Relaxed structures: P42/mnm MgF2(110) on Fm-3m CaF2(110)

3 cells of MgF2(110) on 3 of CaF2(110), with [1-10] along [1-1-2]; the film is strained by +3.5% and +2.5% in the plane and −1.1% along its normal. The learned potential PET-MAD placed the film on the substrate, for up to three pairs of terminations. DFT then relaxed up to 6 Å on each side of the interface, with the rest of the substrate held and the rest of the film rigid, and the same atoms of each slab alone.

The interface (30 Ca, 132 F and 36 Mg atoms), relaxed in r2SCAN+rVV10:
198
Lattice="3.8374 5.4269 0 -7.6747 5.4269 0 0 0 51.2" pbc="T T F"
F 0.003 1.426 6.84
F -3.834 4 6.848
F 0.003 4 6.848
F -3.835 6.853 6.84
F 0.003 6.853 6.84
F -3.834 9.427 6.848
Ca -1.916 2.713 7.028
Ca -5.753 8.14 7.028
Ca -1.916 8.14 7.028
Ca -7.673 5.427 8.699
Ca -3.836 5.427 8.699
Ca 0.001 5.427 8.699
F -5.754 4.078 8.804
F -1.916 4.078 8.804
F 1.921 4.078 8.804
F -5.754 6.775 8.802
F -1.917 6.775 8.802
F 1.921 6.775 8.802
F 0.001 1.355 10.686
Ca -1.918 2.713 10.722
Ca 1.919 2.713 10.722
F -3.836 4.071 10.687
F 0.001 4.071 10.687
F -3.836 6.782 10.686
F 0.001 6.782 10.686
Ca -1.918 8.14 10.722
F -3.836 9.498 10.687
Ca 0 0 12.616
F -1.919 1.357 12.616
F -5.756 4.07 12.616
F -1.919 4.07 12.616
F 1.919 4.07 12.616
Ca -3.837 5.427 12.616
Ca 0 5.427 12.616
F -5.756 6.784 12.616
F -1.919 6.784 12.616
F 0 1.357 14.534
Ca -1.919 2.713 14.534
Ca 1.919 2.713 14.534
F -3.837 4.07 14.534
F 0 4.07 14.534
F -3.837 6.784 14.534
F 0 6.784 14.534
Ca -1.919 8.14 14.534
F -3.837 9.497 14.534
Ca 0 0 16.453
F -1.919 1.357 16.453
F -5.756 4.07 16.453
F -1.919 4.07 16.453
F 1.919 4.07 16.453
Ca -3.837 5.427 16.453
Ca 0 5.427 16.453
F -5.756 6.784 16.453
F -1.919 6.784 16.453
F 0 1.357 18.372
Ca -1.919 2.713 18.372
Ca 1.919 2.713 18.372
F -3.837 4.07 18.372
F 0 4.07 18.372
F -3.837 6.784 18.372
F 0 6.784 18.372
Ca -1.919 8.14 18.372
F -3.837 9.497 18.372
F 1.918 4.049 20.245
F -5.794 4.099 20.304
F -1.863 4.06 20.282
Ca -3.797 5.401 20.305
Ca -0.02 5.44 20.293
Ca 3.819 5.428 20.324
F -5.7 6.761 20.271
F -1.978 6.819 20.267
F 1.904 6.764 20.319
F -3.748 3.986 22.126
Ca -5.734 8.052 22.101
Ca -1.855 2.641 22.217
F 0.15 4.02 22.176
F -0.313 6.782 22.224
Ca -1.972 8.316 22.215
F -4.046 9.466 22.239
F 0.175 1.323 22.261
F -3.767 6.761 22.355
F -5.757 4.763 23.479
F 1.876 6.265 23.503
F -1.85 4.077 23.905
Ca -0.081 5.402 23.973
Ca -3.705 5.354 24.174
Ca -4.035 10.543 24.314
F -1.751 6.504 24.946
F -4.007 8.228 24.921
F 1.402 4.236 25.053
F -0.712 1.66 25.729
F -3.626 3.639 25.723
F -6.011 5.472 25.854
Mg -2.129 2.699 26.748
F 0.524 6.441 26.701
F -0.958 4.369 26.769
Mg 1.108 4.466 26.95
F -3.575 6.107 26.855
Mg -1.529 6.348 26.902
Mg -4.066 8.108 26.872
F 3.159 4.685 26.969
Mg 0.456 0.963 27.141
F 1.623 2.546 27.129
Mg -4.776 4.447 27.094
F -2.074 8.263 27.076
F -0.94 1.852 28.234
F -3.37 3.557 28.213
F -5.968 5.411 28.33
F 1.049 4.553 28.905
F -1.488 6.28 28.881
F -4.054 8.104 28.906
Mg -0.885 1.802 30.191
F 1.152 1.96 30.182
Mg -3.404 3.594 30.179
Mg 2.338 3.597 30.164
F -1.384 3.768 30.215
F 3.493 5.258 30.182
Mg -5.976 5.409 30.237
Mg -0.225 5.411 30.197
F -3.933 5.561 30.188
F 0.932 7.057 30.215
Mg -2.775 7.217 30.164
F -1.601 8.859 30.185
F 1.057 4.504 31.451
F -1.501 6.313 31.451
F -4.059 8.122 31.451
F -0.862 1.792 32.15
F -3.42 3.601 32.15
F -5.979 5.41 32.15
Mg 0.417 0.887 33.405
F 1.581 2.539 33.406
Mg -2.141 2.696 33.405
F -0.977 4.348 33.406
Mg -4.699 4.505 33.405
Mg 1.056 4.506 33.405
F 3.091 4.664 33.406
F -3.536 6.157 33.406
Mg -1.502 6.315 33.405
F 0.532 6.473 33.406
Mg -4.06 8.124 33.405
F -2.026 8.282 33.406
F -0.862 1.791 34.66
F -3.42 3.6 34.66
F -5.978 5.409 34.66
F 1.057 4.506 35.358
F -1.502 6.315 35.358
F -4.06 8.124 35.358
Mg -0.862 1.793 36.614
F 1.172 1.951 36.615
Mg -3.421 3.602 36.614
Mg 2.336 3.601 36.614
F -1.387 3.76 36.615
F 3.499 5.252 36.615
Mg -5.979 5.411 36.614
Mg -0.222 5.41 36.614
F -3.945 5.569 36.615
F 0.941 7.061 36.615
Mg -2.78 7.219 36.614
F -1.617 8.87 36.615
F 1.057 4.504 37.869
F -1.501 6.313 37.869
F -4.059 8.122 37.869
F -0.862 1.792 38.567
F -3.42 3.601 38.567
F -5.979 5.41 38.567
Mg 0.419 0.889 39.795
F 1.579 2.531 39.838
Mg -2.139 2.698 39.795
F -0.979 4.34 39.838
Mg -4.698 4.507 39.795
F 3.095 4.674 39.837
F -3.537 6.149 39.838
F 0.537 6.483 39.837
F -2.021 8.292 39.837
Mg 1.057 4.507 39.869
Mg -1.501 6.316 39.869
Mg -4.06 8.124 39.869
F -0.86 1.791 41.071
F -3.418 3.6 41.071
F -5.977 5.409 41.071
F 1.051 4.505 41.827
F -1.508 6.314 41.827
F -4.066 8.123 41.827
Mg -0.86 1.789 42.98
Mg -3.418 3.598 42.98
Mg -5.977 5.407 42.98
F 1.136 1.896 43.178
Mg 2.333 3.601 43.22
F -1.423 3.705 43.178
F 3.541 5.299 43.175
Mg -0.225 5.41 43.22
F -3.981 5.514 43.178
F 0.983 7.108 43.175
Mg -2.784 7.219 43.22
F -1.575 8.917 43.175
F 1.056 4.508 44.334
F -1.503 6.317 44.334
F -4.061 8.126 44.334

The strained slab of P42/mnm MgF2(110) alone (72 F and 36 Mg atoms), relaxed in r2SCAN+rVV10:
108
Lattice="3.8374 5.4269 0 -7.6747 5.4269 0 0 0 32" pbc="T T F"
F -0.861 1.788 6.684
F -3.419 3.597 6.684
F -5.977 5.407 6.684
Mg 0.419 0.884 7.782
F 1.623 2.586 7.841
Mg -2.14 2.693 7.782
F -0.936 4.395 7.842
Mg -4.698 4.502 7.782
F 3.052 4.609 7.84
F -3.494 6.204 7.842
F 0.494 6.417 7.84
F -2.064 8.226 7.841
Mg 1.058 4.502 8.027
Mg -1.5 6.311 8.027
Mg -4.058 8.12 8.027
F -0.862 1.788 9.19
F -3.42 3.597 9.19
F -5.978 5.406 9.19
F 1.059 4.503 9.938
F -1.499 6.313 9.938
F -4.057 8.122 9.938
Mg -0.861 1.79 11.145
Mg -3.419 3.599 11.145
Mg -5.977 5.408 11.145
F 1.176 1.957 11.179
Mg 2.338 3.599 11.214
F -1.382 3.766 11.179
F 3.498 5.241 11.179
Mg -0.221 5.408 11.214
F -3.94 5.575 11.179
F 0.94 7.05 11.18
Mg -2.779 7.217 11.214
F -1.618 8.859 11.18
F 1.058 4.503 12.442
F -1.5 6.312 12.442
F -4.058 8.121 12.442
F -0.861 1.791 13.14
F -3.419 3.6 13.14
F -5.978 5.409 13.14
Mg 0.418 0.886 14.396
F 1.582 2.537 14.397
Mg -2.14 2.695 14.396
F -0.976 4.346 14.397
Mg -4.698 4.504 14.396
Mg 1.057 4.505 14.396
F 3.091 4.663 14.397
F -3.535 6.155 14.397
Mg -1.501 6.314 14.396
F 0.533 6.472 14.397
Mg -4.059 8.123 14.396
F -2.025 8.281 14.397
F -0.861 1.789 15.651
F -3.419 3.598 15.651
F -5.977 5.407 15.651
F 1.058 4.504 16.349
F -1.501 6.313 16.349
F -4.059 8.122 16.349
Mg -0.861 1.792 17.605
F 1.173 1.949 17.606
Mg -3.42 3.601 17.605
Mg 2.337 3.6 17.605
F -1.386 3.758 17.606
F 3.5 5.251 17.606
Mg -5.978 5.41 17.605
Mg -0.221 5.408 17.605
F -3.944 5.567 17.606
F 0.942 7.06 17.606
Mg -2.779 7.217 17.605
F -1.616 8.869 17.606
F 1.058 4.503 18.86
F -1.5 6.312 18.86
F -4.058 8.121 18.86
F -0.861 1.791 19.558
F -3.419 3.6 19.558
F -5.978 5.409 19.558
Mg 0.42 0.888 20.786
F 1.58 2.53 20.829
Mg -2.139 2.697 20.786
F -0.978 4.338 20.829
Mg -4.697 4.506 20.786
F 3.096 4.673 20.828
F -3.536 6.147 20.829
F 0.538 6.481 20.828
F -2.02 8.29 20.828
Mg 1.058 4.505 20.86
Mg -1.5 6.314 20.86
Mg -4.059 8.123 20.86
F -0.859 1.79 22.062
F -3.417 3.599 22.062
F -5.976 5.408 22.062
F 1.052 4.504 22.818
F -1.507 6.313 22.818
F -4.065 8.121 22.818
Mg -0.859 1.788 23.971
Mg -3.417 3.597 23.971
Mg -5.976 5.406 23.971
F 1.137 1.895 24.169
Mg 2.334 3.599 24.211
F -1.422 3.704 24.169
F 3.542 5.298 24.166
Mg -0.224 5.408 24.211
F -3.98 5.513 24.169
F 0.984 7.107 24.166
Mg -2.783 7.217 24.211
F -1.574 8.916 24.166
F 1.056 4.507 25.325
F -1.502 6.316 25.325
F -4.06 8.125 25.325
